Relaxed structures from a DFT study of these cases:
- a Si dangling bond (backed by three C) with N in place of the Si near the interface of Al2O3 on 4H-SiC(0001)
- a Si dangling bond (backed by three C) near the interface of Al2O3 on 4H-SiC(0001)

They can include metastable forms and reference structures, such as a clean host or a free molecule. Learned potentials proposed many of the starting structures, and made any amorphous part.

A periodic cell (Al50C75H3NO81Si74, charge +2), relaxed in HSE06:
284
Lattice="11.0974 0 0 -0.4268 11.0892 0 0.2194 0.2714 24.2736" pbc="T T T"
C 8.164 0.793 0.127
C 10.312 3.08 0.229
C 7.301 3.744 0.22
C 4.271 4.436 0.186
C 6.472 6.653 0.233
C 0.424 8.205 0.211
C 5.574 9.624 0.193
C 0.043 0.087 0.293
C 5.163 1.516 0.327
C 3.418 7.514 0.29
C 8.665 8.908 0.258
C 2.577 10.476 0.279
C 2.205 2.334 0.375
C 1.278 5.231 0.368
C 9.446 5.977 0.434
Si 6.473 0.262 0.806
Si 8.592 2.518 0.789
Si 5.596 3.269 0.848
Si 4.727 6.19 0.771
Si 6.881 8.399 0.796
Si 0.447 1.839 0.878
Si 7.717 5.447 0.906
Si 1.69 7.013 0.866
Si 3.908 9.209 0.909
Si 0.862 9.895 0.881
Si 8.986 10.677 0.853
Si 3.479 1.07 0.986
Si 2.625 4.055 1
Si 9.901 7.698 0.989
Si 10.692 4.739 1.052
C 6.457 0.299 2.736
C 8.585 2.525 2.73
C 4.724 6.227 2.717
C 6.892 8.44 2.724
C 3.462 1.062 2.835
C 0.478 1.806 2.782
C 5.591 3.272 2.761
C 7.719 5.473 2.798
C 1.737 6.969 2.783
C 3.878 9.208 2.79
C 0.901 9.925 2.78
C 9.008 10.667 2.759
C 2.607 4.029 2.853
C 10.705 4.745 2.889
C 9.868 7.708 2.85
Si 1.746 0.558 3.402
Si 9.851 1.304 3.376
Si 6.88 2.031 3.363
Si 3.902 2.794 3.431
Si 0.9 3.518 3.444
Si 8.982 4.238 3.425
Si 6.004 5 3.389
Si 3.035 5.764 3.415
Si 8.146 7.206 3.406
Si 5.173 7.95 3.36
Si 2.174 8.694 3.409
Si 10.286 9.443 3.41
Si 7.302 10.163 3.375
Si 4.332 10.914 3.413
Si 0.048 6.483 3.457
C 1.749 0.561 5.3
C 9.851 1.307 5.288
C 6.871 2.038 5.287
C 3.891 2.786 5.325
C 0.902 3.522 5.33
C 8.996 4.252 5.323
C 6.008 5.004 5.295
C 3.032 5.751 5.32
C 0.047 6.481 5.343
C 8.145 7.217 5.305
C 5.164 7.955 5.28
C 2.174 8.697 5.315
C 10.285 9.447 5.309
C 7.296 10.169 5.289
C 4.313 10.915 5.308
Si 6.445 0.312 5.912
Si 3.458 1.058 5.912
Si 0.466 1.792 5.864
Si 8.57 2.532 5.91
Si 5.604 3.282 5.921
Si 2.612 4.021 5.927
Si 10.709 4.753 5.923
Si 7.714 5.495 5.921
Si 4.741 6.237 5.928
Si 1.753 6.976 5.945
Si 9.851 7.717 5.921
Si 6.865 8.446 5.919
Si 3.889 9.186 5.92
Si 0.893 9.928 5.917
Si 8.998 10.67 5.902
C 6.428 0.314 7.804
C 3.444 1.061 7.816
C 0.468 1.795 7.765
C 8.573 2.533 7.838
C 5.608 3.283 7.817
C 2.603 4.015 7.838
C 10.716 4.753 7.836
C 7.728 5.499 7.809
C 4.738 6.233 7.827
C 1.749 6.977 7.837
C 9.857 7.722 7.804
C 6.864 8.451 7.815
C 3.88 9.191 7.82
C 0.893 9.935 7.831
C 8.997 10.68 7.816
Si 10.299 3.015 8.327
Si 8.114 0.8 8.435
Si 5.157 1.561 8.425
Si 2.156 2.286 8.378
Si 9.425 6.006 8.436
Si 8.572 8.942 8.435
Si 10.71 11.18 8.356
Si 7.307 3.797 8.465
Si 4.322 4.503 8.45
Si 1.332 5.258 8.458
Si 6.451 6.721 8.459
Si 3.461 7.468 8.46
Si 0.458 8.204 8.452
Si 5.587 9.675 8.461
Si 2.607 10.423 8.45
C 8.062 0.785 10.325
C 5.092 1.573 10.296
C 4.288 4.455 10.35
C 9.472 5.986 10.305
C 6.464 6.704 10.345
C 0.464 8.254 10.342
C 8.608 8.982 10.312
C 2.613 10.427 10.349
C 0.118 0.365 10.374
C 1.882 2.216 10.391
C 10.504 2.762 10.362
C 7.364 3.785 10.383
C 1.33 5.265 10.366
C 3.455 7.461 10.356
C 5.58 9.665 10.368
N 0.44 1.789 10.53
Si 8.569 2.444 10.915
Si 10.741 4.735 10.914
Si 8.968 10.729 10.905
Si 6.341 0.305 10.982
Si 3.399 1.048 10.967
Si 5.612 3.257 10.95
Si 2.545 4.014 10.979
Si 7.793 5.548 11.046
Si 4.744 6.219 10.956
Si 1.749 6.995 10.979
Si 9.868 7.743 10.968
Si 6.878 8.441 11.004
Si 3.884 9.173 10.974
Si 0.933 9.97 10.981
H 4.718 6.187 12.444
O 10.522 4.551 12.459
O 9.113 10.77 12.515
O 6.156 0.387 12.61
O 3.569 1.164 12.616
O 8.446 2.419 12.555
O 5.587 3.168 12.612
O 2.734 3.999 12.639
O 1.81 6.931 12.625
O 9.764 7.899 12.611
O 6.932 8.307 12.593
O 3.762 9.283 12.614
O 0.886 9.741 12.601
O 7.998 5.73 12.658
Al 4.247 10.849 13.526
Al 3.963 2.849 13.588
Al 8.116 7.426 13.563
Al 6.889 2.309 13.746
Al 9.359 4.017 13.669
Al 2.029 8.486 13.702
Al 10.198 9.404 13.719
Al 9.581 0.999 13.791
Al 2.57 5.388 13.988
O 10.394 2.554 14.052
O 10.499 11.088 14.414
O 7.962 0.993 14.592
O 5.093 1.847 14.611
O 7.743 3.725 14.569
O 8.708 8.901 14.61
O 2.731 10.142 14.602
O 3.934 4.343 14.739
O 2.892 7.054 14.723
O 2.058 1.686 14.84
O 0.498 8.749 14.772
Al 1.113 11.057 14.893
O 1.262 4.536 14.953
O 9.784 5.145 15.028
Al 0.719 2.786 15.052
O 5.176 10.414 15.136
O 7.665 6.797 15.231
Al 7.962 5.106 15.715
Al 6.691 11.155 15.788
Al 0.132 5.465 15.993
Al 3.845 9.593 16.084
Al 8.164 8.371 16.227
Al 4.748 1.364 16.27
Al 4.456 4.378 16.432
Al 2.845 7.148 16.491
O 10.956 2.371 16.607
O 0.977 6.872 16.61
Al 0.389 8.604 16.616
O 0.602 10.688 16.622
O 6.25 4.354 16.741
O 4.532 7.986 16.831
O 2.314 8.869 16.833
O 6.417 1.38 16.872
O 7.382 9.999 16.901
O 3.489 11.1 17.024
O 4.065 2.762 17.146
O 9.72 8.45 17.143
O 8.92 5.066 17.298
O 3.259 5.516 17.259
Al 0.246 0.955 17.596
O 0.366 4.678 17.634
Al 6.863 2.933 17.707
Al 10.053 3.553 17.749
O 7.301 7.433 17.702
Al 1.931 10.435 17.858
O 8.547 2.624 18.096
Al 5.641 7.771 18.208
O 1.87 1.09 18.382
Al 1.891 5.154 18.422
Al 8.652 6.467 18.357
O 9.668 11.2 18.543
Al 3.293 2.109 18.6
O 0.59 9.057 18.616
Al 7.134 10.299 18.688
O 5.553 9.472 18.888
Al 9.904 9.069 18.977
O 10.673 2.566 19.2
O 2.389 3.548 19.216
O 2.713 9.971 19.339
Al 9.158 1.437 19.399
O 6.167 3.455 19.359
O 9.824 7.235 19.417
O 7.383 0.803 19.538
O 4.613 1.177 19.485
O 5.367 6.453 19.515
O 8.197 9.291 19.617
O 1.701 6.424 19.678
Al 4.317 10.455 19.681
O 8.142 5.5 19.758
Al 1.785 8.415 19.843
Al 6.484 5.113 19.95
Al 1.021 2.828 20.126
Al 5.917 2.051 20.465
O 3.371 8.113 20.632
Al 9.433 6.29 20.923
O 10.207 9.689 20.974
O 1.523 1.361 21.057
Al 4.432 6.881 21.059
O 9.621 1.155 21.2
O 0.673 4.174 21.193
Al 1.507 5.808 21.425
Al 8.513 9.182 21.415
O 4.506 10.318 21.445
Al 11.157 0.256 21.502
O 1.369 9.1 21.524
O 4.421 2.553 21.614
O 3.423 5.467 21.611
O 11.028 6.843 21.733
O 8.281 7.393 21.714
O 7.206 2.337 21.793
O 6.449 5.144 21.785
O 5.725 7.87 21.863
O 9.246 4.696 22.022
O 7.263 10.355 21.974
Al 2.99 1.439 22.14
Al 3.025 9.324 22.052
Al 8.258 0.938 22.378
Al 7.658 3.956 22.522
Al -0.014 8.529 22.521
Al 5.746 9.589 22.496
Al 3.942 4.064 22.623
Al 6.886 6.782 22.574
Al 10.837 4.217 22.738
O 9.349 9.139 23.137
O 2.76 10.962 23.057
O 0.374 0.348 23.156
O 2.614 2.814 23.196
O 1.223 5.26 23.231
O 3.533 8.066 23.157
H 5.358 1.784 23.507
H 9.715 6.296 23.619

A periodic cell (Al50C75H3NO81Si74, charge +1, net moment 1 μB), relaxed in HSE06:
284
Lattice="11.0974 0 0 -0.4268 11.0892 0 0.2194 0.2714 24.2736" pbc="T T T"
C 8.164 0.791 0.127
C 10.312 3.077 0.227
C 7.301 3.742 0.219
C 4.271 4.434 0.184
C 6.473 6.651 0.232
C 0.424 8.202 0.211
C 5.574 9.622 0.191
C 0.044 0.085 0.291
C 5.163 1.514 0.324
C 3.418 7.512 0.286
C 8.665 8.906 0.257
C 2.577 10.474 0.277
C 2.204 2.332 0.373
C 1.278 5.23 0.368
C 9.446 5.974 0.432
Si 6.473 0.26 0.809
Si 8.593 2.516 0.793
Si 5.596 3.266 0.85
Si 4.727 6.187 0.773
Si 6.881 8.396 0.798
Si 0.447 1.836 0.88
Si 7.718 5.444 0.908
Si 1.69 7.01 0.869
Si 3.908 9.206 0.91
Si 0.862 9.893 0.884
Si 8.987 10.675 0.856
Si 3.479 1.068 0.987
Si 2.625 4.052 1.002
Si 9.901 7.696 0.991
Si 10.693 4.737 1.054
C 6.458 0.295 2.733
C 8.587 2.521 2.727
C 4.724 6.224 2.715
C 6.894 8.436 2.722
C 3.463 1.058 2.832
C 0.479 1.802 2.778
C 5.592 3.268 2.758
C 7.72 5.469 2.796
C 1.738 6.966 2.781
C 9.869 7.705 2.849
C 3.878 9.204 2.787
C 0.902 9.922 2.778
C 9.009 10.664 2.757
C 2.608 4.025 2.85
C 10.706 4.741 2.886
Si 1.746 0.555 3.408
Si 9.854 1.3 3.383
Si 6.881 2.027 3.366
Si 3.902 2.789 3.434
Si 8.985 4.233 3.43
Si 6.006 4.996 3.391
Si 3.035 5.76 3.417
Si 8.148 7.203 3.409
Si 5.174 7.947 3.362
Si 2.174 8.691 3.412
Si 10.287 9.44 3.415
Si 7.304 10.16 3.379
Si 4.333 10.91 3.415
Si 0.9 3.513 3.45
Si 0.049 6.478 3.461
C 1.751 0.556 5.297
C 9.855 1.302 5.285
C 6.873 2.033 5.281
C 3.893 2.782 5.322
C 0.903 3.516 5.327
C 8.997 4.247 5.321
C 6.01 4.999 5.293
C 3.033 5.746 5.317
C 0.048 6.474 5.341
C 8.148 7.212 5.304
C 5.167 7.95 5.278
C 2.176 8.691 5.312
C 10.287 9.442 5.308
C 7.299 10.165 5.286
C 4.315 10.911 5.306
Si 6.448 0.309 5.914
Si 3.457 1.053 5.917
Si 0.469 1.787 5.889
Si 8.572 2.525 5.919
Si 5.606 3.275 5.921
Si 2.611 4.015 5.933
Si 10.711 4.744 5.936
Si 7.718 5.489 5.923
Si 4.742 6.232 5.929
Si 1.753 6.97 5.947
Si 9.855 7.712 5.926
Si 6.869 8.444 5.921
Si 3.889 9.182 5.922
Si 0.897 9.925 5.925
Si 9.002 10.668 5.911
C 6.432 0.309 7.805
C 3.447 1.057 7.812
C 0.473 1.788 7.762
C 8.573 2.526 7.824
C 5.61 3.278 7.814
C 2.605 4.009 7.833
C 10.715 4.74 7.832
C 7.731 5.494 7.808
C 4.741 6.229 7.824
C 1.75 6.968 7.837
C 9.86 7.715 7.807
C 6.868 8.447 7.815
C 3.882 9.186 7.821
C 0.896 9.927 7.824
C 9.003 10.675 7.811
Si 8.124 0.799 8.435
Si 5.157 1.554 8.423
Si 2.154 2.279 8.405
Si 10.3 2.995 8.387
Si 4.32 4.497 8.445
Si 9.434 5.993 8.44
Si 8.578 8.943 8.436
Si 2.605 10.422 8.45
Si 10.719 11.178 8.392
Si 7.315 3.786 8.458
Si 1.326 5.244 8.46
Si 6.455 6.716 8.457
Si 3.461 7.461 8.459
Si 0.462 8.201 8.451
Si 5.59 9.672 8.461
C 0.109 0.323 10.342
C 8.078 0.788 10.33
C 5.101 1.57 10.296
C 10.464 2.807 10.326
C 4.293 4.453 10.343
C 9.475 5.978 10.311
C 6.466 6.704 10.343
C 0.467 8.245 10.346
C 8.61 8.98 10.314
C 1.915 2.219 10.379
C 7.369 3.784 10.378
C 1.327 5.25 10.368
C 3.454 7.457 10.355
C 5.581 9.664 10.367
C 2.609 10.43 10.353
N 0.454 1.786 10.57
Si 8.598 2.458 10.91
Si 5.623 3.259 10.933
Si 10.732 4.699 10.934
Si 4.746 6.215 10.948
Si 8.997 10.73 10.906
Si 6.355 0.307 10.979
Si 3.399 1.06 10.97
Si 2.549 3.998 10.969
Si 7.795 5.546 11.04
Si 1.746 6.978 10.974
Si 9.868 7.734 10.965
Si 6.882 8.442 10.999
Si 3.879 9.173 10.966
Si 0.916 9.974 10.975
H 4.72 6.183 12.437
O 10.553 4.619 12.499
O 9.101 10.76 12.527
O 6.158 0.378 12.609
O 3.588 1.169 12.628
O 8.454 2.423 12.559
O 5.608 3.182 12.6
O 2.751 4.006 12.636
O 1.818 6.92 12.627
O 9.759 7.901 12.612
O 6.927 8.306 12.592
O 3.755 9.278 12.611
O 0.885 9.74 12.604
O 7.994 5.731 12.658
Al 4.241 10.848 13.504
Al 4.005 2.885 13.565
Al 8.116 7.427 13.555
Al 6.904 2.329 13.743
Al 9.379 4.038 13.667
Al 2.025 8.494 13.686
Al 10.179 9.422 13.703
Al 9.574 1.015 13.774
Al 2.565 5.402 13.964
O 10.399 2.566 14.053
O 10.479 11.097 14.423
O 7.963 1.008 14.599
O 5.116 1.897 14.618
O 7.756 3.739 14.572
O 8.702 8.903 14.611
O 2.729 10.137 14.602
O 3.941 4.368 14.729
O 2.886 7.066 14.723
O 0.493 8.774 14.772
O 2.041 1.657 14.874
Al 1.095 11.032 14.886
O 1.275 4.532 14.959
O 9.789 5.152 15.049
Al 0.723 2.78 15.053
O 5.161 10.445 15.138
O 7.666 6.801 15.233
Al 7.973 5.114 15.714
Al 6.687 11.169 15.786
Al 0.148 5.465 15.988
Al 3.833 9.605 16.077
Al 8.161 8.375 16.223
Al 4.742 1.369 16.254
Al 4.451 4.383 16.422
Al 2.842 7.154 16.486
O 10.949 2.38 16.614
O 0.974 6.88 16.607
Al 0.382 8.611 16.61
O 0.589 10.674 16.627
O 6.241 4.359 16.744
O 4.53 7.997 16.826
O 2.311 8.874 16.842
O 6.406 1.381 16.881
O 7.374 10.006 16.898
O 3.479 11.11 17.027
O 4.055 2.766 17.138
O 9.714 8.455 17.147
O 8.903 5.065 17.311
O 3.256 5.524 17.259
Al 0.238 0.949 17.577
O 0.362 4.687 17.637
Al 6.856 2.939 17.701
Al 10.046 3.561 17.749
O 7.295 7.44 17.705
Al 1.925 10.437 17.859
O 8.538 2.625 18.091
Al 5.634 7.776 18.205
O 1.855 1.093 18.378
Al 1.89 5.157 18.421
Al 8.642 6.47 18.359
O 9.661 11.214 18.541
Al 3.285 2.108 18.587
O 0.585 9.056 18.623
Al 7.13 10.305 18.685
O 5.549 9.477 18.889
Al 9.901 9.065 18.977
O 10.653 2.592 19.216
O 2.384 3.548 19.211
O 2.705 9.982 19.346
Al 9.153 1.448 19.398
O 6.163 3.458 19.359
O 9.818 7.234 19.418
O 7.377 0.807 19.543
O 4.606 1.181 19.484
O 5.362 6.457 19.515
O 8.195 9.297 19.616
O 1.7 6.425 19.681
Al 4.312 10.459 19.68
O 8.133 5.506 19.763
Al 1.783 8.416 19.844
Al 6.476 5.115 19.95
Al 1.015 2.831 20.122
Al 5.916 2.052 20.46
O 3.373 8.119 20.625
Al 9.428 6.29 20.924
O 10.206 9.692 20.97
O 1.519 1.364 21.055
Al 4.429 6.884 21.061
O 9.617 1.155 21.201
O 0.675 4.175 21.195
Al 1.505 5.808 21.428
Al 8.513 9.184 21.415
O 4.506 10.319 21.444
Al 11.153 0.258 21.5
O 1.368 9.092 21.526
O 4.42 2.553 21.613
O 3.423 5.468 21.61
O 11.023 6.842 21.732
O 8.278 7.396 21.714
O 7.204 2.338 21.791
O 6.445 5.145 21.785
O 5.724 7.871 21.862
O 9.245 4.696 22.019
O 7.262 10.356 21.973
Al 2.987 1.441 22.137
Al 3.025 9.326 22.051
Al 8.256 0.94 22.38
Al 7.656 3.957 22.523
Al -0.014 8.527 22.527
Al 5.746 9.59 22.497
Al 3.942 4.064 22.624
Al 6.884 6.783 22.575
Al 10.837 4.217 22.74
O 9.35 9.138 23.135
O 2.758 10.962 23.053
O 0.374 0.342 23.153
O 2.611 2.814 23.193
O 1.223 5.262 23.23
O 3.531 8.061 23.151
H 5.359 1.781 23.504
H 9.715 6.294 23.618

A periodic cell (Al50C75H3NO81Si74), relaxed in HSE06:
284
Lattice="11.0974 0 0 -0.4268 11.0892 0 0.2194 0.2714 24.2736" pbc="T T T"
C 8.163 0.789 0.125
C 10.312 3.076 0.224
C 7.3 3.74 0.217
C 4.27 4.432 0.183
C 6.472 6.65 0.231
C 0.423 8.201 0.209
C 5.573 9.62 0.188
C 0.043 0.083 0.289
C 5.162 1.512 0.323
C 3.417 7.511 0.283
C 8.665 8.904 0.256
C 2.575 10.473 0.275
C 2.203 2.331 0.372
C 1.278 5.229 0.368
C 9.446 5.973 0.431
Si 6.472 0.259 0.811
Si 8.593 2.515 0.795
Si 4.726 6.186 0.775
Si 6.881 8.395 0.8
Si 0.447 1.834 0.882
Si 5.595 3.265 0.852
Si 7.718 5.443 0.91
Si 1.69 7.009 0.871
Si 3.908 9.204 0.91
Si 0.861 9.892 0.886
Si 8.987 10.673 0.859
Si 3.478 1.066 0.988
Si 2.623 4.05 1.004
Si 9.9 7.694 0.993
Si 10.693 4.735 1.055
C 6.457 0.293 2.73
C 8.587 2.518 2.725
C 4.724 6.222 2.713
C 6.893 8.434 2.72
C 3.462 1.055 2.83
C 0.479 1.8 2.775
C 5.591 3.266 2.756
C 2.607 4.023 2.849
C 7.72 5.467 2.795
C 1.738 6.964 2.778
C 9.869 7.702 2.847
C 3.878 9.202 2.784
C 0.902 9.92 2.776
C 9.009 10.662 2.756
C 10.705 4.739 2.885
Si 1.745 0.553 3.413
Si 9.855 1.299 3.389
Si 6.881 2.025 3.369
Si 3.901 2.787 3.438
Si 8.985 4.231 3.434
Si 6.006 4.994 3.394
Si 3.034 5.757 3.421
Si 8.148 7.201 3.412
Si 5.173 7.945 3.365
Si 2.174 8.688 3.416
Si 10.287 9.438 3.42
Si 7.304 10.159 3.382
Si 4.332 10.908 3.418
Si 0.899 3.51 3.456
Si 0.049 6.476 3.464
C 1.75 0.554 5.297
C 9.857 1.3 5.284
C 6.872 2.03 5.278
C 3.892 2.779 5.321
C 0.903 3.512 5.326
C 8.997 4.244 5.319
C 6.01 4.996 5.292
C 3.033 5.743 5.315
C 0.048 6.471 5.339
C 8.148 7.21 5.304
C 5.166 7.948 5.277
C 2.177 8.688 5.309
C 10.288 9.439 5.307
C 7.299 10.162 5.284
C 4.315 10.908 5.305
Si 6.448 0.306 5.918
Si 3.455 1.05 5.926
Si 0.47 1.784 5.909
Si 8.573 2.521 5.926
Si 5.605 3.27 5.924
Si 2.608 4.011 5.941
Si 10.711 4.74 5.945
Si 7.719 5.485 5.926
Si 4.741 6.229 5.931
Si 9.857 7.71 5.931
Si 6.869 8.442 5.924
Si 3.888 9.18 5.926
Si 0.898 9.922 5.933
Si 9.003 10.667 5.92
Si 1.753 6.967 5.952
C 6.434 0.306 7.806
C 3.447 1.054 7.81
C 0.474 1.785 7.769
C 8.573 2.522 7.816
C 5.609 3.274 7.813
C 2.604 4.005 7.829
C 10.715 4.736 7.827
C 7.732 5.491 7.807
C 4.741 6.226 7.823
C 1.75 6.963 7.837
C 9.86 7.712 7.808
C 6.868 8.444 7.814
C 3.882 9.183 7.823
C 0.898 9.923 7.818
C 9.004 10.673 7.807
Si 8.131 0.797 8.44
Si 5.154 1.549 8.426
Si 2.149 2.274 8.443
Si 10.302 2.986 8.423
Si 4.316 4.492 8.445
Si 9.439 5.986 8.443
Si 8.58 8.945 8.438
Si 10.724 11.179 8.426
Si 7.319 3.779 8.457
Si 1.323 5.234 8.463
Si 6.456 6.713 8.458
Si 3.459 7.458 8.459
Si 0.465 8.201 8.454
Si 5.59 9.67 8.463
Si 2.601 10.424 8.454
C 0.105 0.299 10.331
C 8.09 0.788 10.335
C 5.106 1.567 10.299
C 10.447 2.821 10.32
C 4.295 4.452 10.341
C 9.475 5.973 10.314
C 6.464 6.704 10.343
C 0.468 8.236 10.349
C 8.607 8.975 10.315
C 1.926 2.216 10.376
C 7.368 3.782 10.376
C 1.324 5.236 10.37
C 3.451 7.453 10.355
C 5.579 9.664 10.369
C 2.603 10.433 10.359
N 0.454 1.78 10.734
Si 8.623 2.469 10.905
Si 5.629 3.258 10.921
Si 10.723 4.669 10.941
Si 4.744 6.21 10.943
Si 9.026 10.729 10.903
Si 6.366 0.309 10.977
Si 3.388 1.078 10.972
Si 2.547 3.97 10.963
Si 7.796 5.543 11.035
Si 1.741 6.962 10.969
Si 9.867 7.727 10.96
Si 6.883 8.442 10.997
Si 3.87 9.176 10.96
Si 0.893 9.983 10.97
H 4.718 6.182 12.433
O 10.569 4.65 12.517
O 9.094 10.749 12.534
O 6.162 0.373 12.611
O 3.602 1.17 12.641
O 8.462 2.423 12.564
O 5.622 3.189 12.592
O 2.763 4.012 12.638
O 1.822 6.91 12.628
O 9.755 7.902 12.611
O 6.923 8.305 12.592
O 3.748 9.273 12.611
O 0.883 9.735 12.609
O 7.991 5.731 12.657
Al 4.028 2.904 13.548
Al 8.119 7.427 13.545
Al 4.234 10.849 13.485
Al 9.578 1.033 13.746
Al 6.915 2.339 13.736
Al 9.39 4.049 13.662
Al 2.022 8.498 13.669
Al 10.166 9.439 13.684
Al 2.562 5.409 13.942
O 10.392 2.58 14.077
O 10.467 11.106 14.429
O 7.968 1.018 14.599
O 5.133 1.933 14.625
O 7.762 3.749 14.574
O 8.701 8.905 14.61
O 2.727 10.133 14.604
O 3.945 4.383 14.725
O 2.882 7.071 14.721
O 0.489 8.786 14.77
O 2.033 1.637 14.905
Al 1.083 11.016 14.872
O 1.283 4.529 14.964
Al 0.727 2.775 15.052
O 9.791 5.168 15.055
O 5.149 10.47 15.142
O 7.663 6.807 15.233
Al 7.983 5.122 15.706
Al 6.689 11.179 15.778
Al 0.156 5.465 15.982
Al 3.824 9.611 16.07
Al 4.74 1.365 16.239
Al 8.16 8.378 16.215
Al 4.446 4.381 16.414
Al 2.84 7.155 16.479
O 10.951 2.384 16.625
O 0.972 6.884 16.606
Al 0.378 8.614 16.599
O 0.582 10.659 16.628
O 6.231 4.363 16.75
O 4.53 8.002 16.822
O 2.31 8.873 16.849
O 6.401 1.379 16.887
O 7.369 10.009 16.894
O 3.474 11.113 17.033
O 4.05 2.763 17.132
O 9.711 8.456 17.149
O 8.895 5.063 17.313
O 3.254 5.526 17.26
Al 0.234 0.937 17.557
O 0.357 4.694 17.638
Al 6.85 2.941 17.692
Al 10.042 3.563 17.749
O 7.293 7.444 17.707
Al 1.92 10.433 17.858
O 8.531 2.625 18.087
Al 5.631 7.779 18.199
O 1.843 1.09 18.378
Al 1.887 5.158 18.416
Al 8.638 6.47 18.355
O 9.657 11.224 18.539
Al 3.278 2.101 18.574
O 0.582 9.055 18.63
Al 7.129 10.308 18.68
O 5.549 9.478 18.889
Al 9.899 9.059 18.973
O 10.634 2.614 19.234
O 2.379 3.544 19.205
O 2.7 9.984 19.349
Al 9.15 1.456 19.396
O 6.162 3.458 19.359
O 9.814 7.232 19.417
O 7.373 0.808 19.545
O 4.599 1.182 19.485
O 5.361 6.458 19.513
O 8.195 9.302 19.613
O 1.698 6.424 19.682
Al 4.309 10.461 19.676
O 8.13 5.508 19.763
Al 1.781 8.415 19.843
Al 6.473 5.114 19.946
Al 1.01 2.833 20.118
Al 5.915 2.05 20.456
O 3.373 8.118 20.621
Al 9.425 6.289 20.923
O 10.206 9.692 20.971
O 1.514 1.365 21.053
Al 4.428 6.884 21.059
O 9.612 1.152 21.201
O 0.679 4.174 21.198
Al 1.504 5.807 21.428
Al 8.512 9.185 21.413
O 4.506 10.317 21.441
Al 11.149 0.259 21.498
O 1.367 9.086 21.527
O 4.419 2.553 21.612
O 3.423 5.467 21.609
O 11.02 6.841 21.731
O 8.276 7.396 21.711
O 7.202 2.338 21.79
O 6.444 5.145 21.783
O 5.724 7.87 21.859
O 9.244 4.695 22.017
Al 3.024 9.325 22.049
O 7.26 10.355 21.971
Al 2.984 1.441 22.135
Al 8.254 0.939 22.381
Al 7.655 3.956 22.523
Al -0.016 8.526 22.528
Al 5.745 9.589 22.497
Al 3.94 4.063 22.626
Al 6.883 6.782 22.575
Al 10.836 4.218 22.74
O 2.756 10.961 23.049
O 3.532 8.059 23.148
O 9.348 9.136 23.133
O 0.373 0.337 23.15
O 2.609 2.814 23.191
O 1.223 5.264 23.228
H 5.359 1.78 23.503
H 9.715 6.293 23.616
